Relaxed structures: I41md TaAs(001) on I41/amd Mo2N(001)

8 cells of TaAs(001) on 5 of Mo2N(001), with [110] along [120]; the film is strained by −2.1% and −2.1% in the plane and +2.1% along its normal. The learned potential PET-MAD placed the film on the substrate, for up to three pairs of terminations. DFT then relaxed up to 6 Å on each side of the interface, with the rest of the substrate held and the rest of the film rigid, and the same atoms of each slab alone.

The interface (32 As, 60 Mo, 30 N and 32 Ta atoms), relaxed in r2SCAN+rVV10:
154
Lattice="4.2552 8.5105 0 -8.5105 4.2552 0 0 0 35.84" pbc="T T F"
N -0.026 2.052 6.789
N -4.282 6.308 6.789
N -0.026 6.307 6.789
N -4.282 10.563 6.789
N -0.026 10.563 6.789
Mo -2.152 2.256 7.084
Mo -4.269 4.224 7.131
Mo -0.014 4.224 7.131
Mo -6.408 6.511 7.084
Mo -2.152 6.511 7.084
Mo 2.103 6.511 7.084
Mo -4.269 8.479 7.131
Mo -0.014 8.479 7.131
Mo -2.152 10.767 7.084
Mo -4.269 12.735 7.131
Mo -6.407 4.263 8.841
Mo -2.151 4.263 8.841
Mo 2.104 4.263 8.841
Mo -2.151 8.518 8.841
Mo 2.104 8.518 8.841
Mo -0.029 2.08 8.959
Mo -4.285 6.335 8.959
Mo -0.03 6.335 8.959
Mo -4.285 10.59 8.959
Mo -0.029 10.59 8.959
N -2.166 2.107 9.081
N -6.421 6.362 9.081
N -2.166 6.362 9.081
N 2.089 6.362 9.081
N -2.166 10.617 9.081
Mo -0.034 0.022 10.885
Mo -4.289 4.277 10.885
Mo -0.034 4.277 10.885
Mo -4.289 8.533 10.885
Mo -0.034 8.533 10.885
N -6.433 4.256 10.967
N -2.178 4.256 10.967
N 2.077 4.256 10.967
N -2.178 8.511 10.967
N 2.077 8.511 10.967
Mo -2.111 2.131 11.151
Mo -6.366 6.386 11.151
Mo -2.111 6.386 11.151
Mo 2.145 6.386 11.151
Mo -2.11 10.641 11.151
Mo -4.257 2.131 12.741
Mo -4.268 10.64 12.74
Mo -0.032 2.133 12.782
Mo -4.263 6.384 12.821
Mo 0.021 6.381 12.783
N -0.003 0.01 12.981
N -4.251 4.261 12.981
N 0.004 4.256 12.993
N -4.252 8.503 12.983
N 0.007 8.501 12.983
Mo -2.121 4.231 13.086
Mo -6.397 4.263 13.074
Mo 2.131 4.271 13.088
Mo -2.105 8.496 13.079
Mo 2.129 8.504 13.073
N -4.242 2.129 14.77
N -0.016 2.121 14.844
N 0.019 6.387 14.847
N -4.271 10.64 14.769
Mo -2.134 10.645 14.77
Mo 2.167 6.426 14.943
Mo -2.169 2.087 14.95
Mo -6.381 6.399 15.04
N -4.25 6.384 14.999
Mo -2.125 6.372 15.047
Mo -0.004 0.008 15.103
Mo -4.239 4.271 15.092
Mo 0.018 4.255 15.121
Mo -4.252 8.494 15.093
Mo 0.035 8.507 15.104
Mo -6.382 4.171 16.825
Mo -2.103 4.175 16.817
Mo 2.124 4.343 16.811
Mo -2.095 8.601 16.827
N -2.107 10.641 16.81
Mo -4.242 2.131 16.872
Mo 0.198 2.099 16.918
Mo -0.176 6.419 16.92
Mo -4.222 10.638 16.87
N -2.054 2.157 17.128
Mo -4.241 6.381 17.089
N 2.089 6.358 17.129
N -6.344 6.391 17.263
N -2.143 6.388 17.28
Mo 2.152 8.505 17.363
Ta -1.123 2.127 19.204
Ta -5.229 4.225 19.219
Ta -2.116 5.312 19.212
Ta 1.16 6.376 19.201
Ta -6.35 7.448 19.207
Ta -3.234 8.531 19.222
Ta -0.018 9.47 19.269
Ta -4.2 11.799 19.27
As -3.197 3.151 20.243
As 0.022 4.251 20.2
As -7.396 5.36 20.213
As -4.235 6.378 20.215
As -1.073 7.399 20.218
As 2.146 8.507 20.235
As -5.273 9.606 20.24
As -2.108 10.636 20.203
Ta -2.643 1.585 22.218
Ta 0.554 2.668 22.195
Ta -6.894 3.722 22.188
Ta -3.707 4.781 22.2
Ta -0.511 5.834 22.196
Ta 2.685 6.917 22.217
Ta -4.761 7.978 22.2
Ta -1.575 9.038 22.189
As -0.506 0.534 23.208
As -4.771 2.657 23.212
As -1.577 3.713 23.212
As 1.62 4.789 23.211
As -5.83 5.852 23.207
As -2.639 6.907 23.207
As 0.548 7.969 23.209
As -3.698 10.103 23.212
Ta -3.17 3.188 25.18
Ta 0.021 4.251 25.18
Ta -7.426 5.315 25.18
Ta -4.234 6.379 25.18
Ta -1.043 7.443 25.18
Ta 2.149 8.507 25.18
Ta -5.298 9.57 25.18
Ta -2.106 10.634 25.18
As -1.043 2.124 26.197
As -5.298 4.252 26.197
As -2.107 5.315 26.197
As 1.085 6.379 26.197
As -6.362 7.443 26.197
As -3.17 8.507 26.197
As 0.021 9.57 26.197
As -4.234 11.698 26.197
Ta -0.511 0.526 28.215
Ta -4.766 2.654 28.215
Ta -1.575 3.718 28.215
Ta 1.617 4.782 28.215
Ta -5.83 5.845 28.215
Ta -2.639 6.909 28.215
Ta 0.553 7.973 28.215
Ta -3.703 10.101 28.215
As -2.641 1.59 29.2
As 0.55 2.653 29.2
As -6.896 3.717 29.2
As -3.705 4.781 29.2
As -0.513 5.845 29.2
As 2.678 6.909 29.2
As -4.769 7.973 29.2
As -1.577 9.036 29.2

The strained slab of I41md TaAs(001) alone (32 As and 32 Ta atoms), relaxed in r2SCAN+rVV10:
64
Lattice="4.2552 8.5105 0 -8.5105 4.2552 0 0 0 23.04" pbc="T T F"
Ta -0.961 2.03 6.501
Ta -5.292 4.132 6.501
Ta -2.1 5.415 6.501
Ta 1.091 6.26 6.502
Ta -6.431 7.517 6.5
Ta -3.089 8.413 6.501
Ta -0.048 9.645 6.5
Ta -4.228 11.798 6.502
As -3.088 3.2 7.363
As -0.05 4.219 7.442
As -7.342 5.328 7.442
As -4.305 6.347 7.363
As -0.959 7.456 7.442
As 2.078 8.475 7.363
As -5.216 9.583 7.363
As -2.178 10.602 7.442
Ta -2.633 1.582 9.355
Ta 0.559 2.646 9.4
Ta -6.888 3.71 9.401
Ta -3.697 4.774 9.354
Ta -0.505 5.838 9.401
Ta 2.686 6.901 9.354
Ta -4.76 7.965 9.355
Ta -1.569 9.029 9.4
As -0.514 0.515 10.383
As -4.751 2.649 10.382
As -1.578 3.707 10.393
As 1.632 4.777 10.382
As -5.815 5.84 10.394
As -2.642 6.898 10.382
As 0.568 7.968 10.393
As -3.705 10.09 10.394
Ta -3.165 3.178 12.344
Ta 0.027 4.242 12.344
Ta -7.42 5.306 12.344
Ta -4.229 6.37 12.344
Ta -1.037 7.433 12.344
Ta 2.154 8.497 12.344
Ta -5.292 9.561 12.344
Ta -2.101 10.625 12.344
As -1.037 2.114 13.361
As -5.293 4.242 13.361
As -2.101 5.306 13.361
As 1.09 6.37 13.361
As -6.356 7.433 13.361
As -3.165 8.497 13.361
As 0.027 9.561 13.361
As -4.229 11.689 13.361
Ta -0.505 0.517 15.379
Ta -4.761 2.645 15.379
Ta -1.569 3.708 15.379
Ta 1.622 4.772 15.379
Ta -5.825 5.836 15.379
Ta -2.633 6.9 15.379
Ta 0.558 7.964 15.379
Ta -3.697 10.091 15.379
As -2.635 1.58 16.364
As 0.556 2.644 16.364
As -6.891 3.708 16.364
As -3.699 4.772 16.364
As -0.508 5.835 16.364
As 2.684 6.899 16.364
As -4.763 7.963 16.364
As -1.572 9.027 16.364
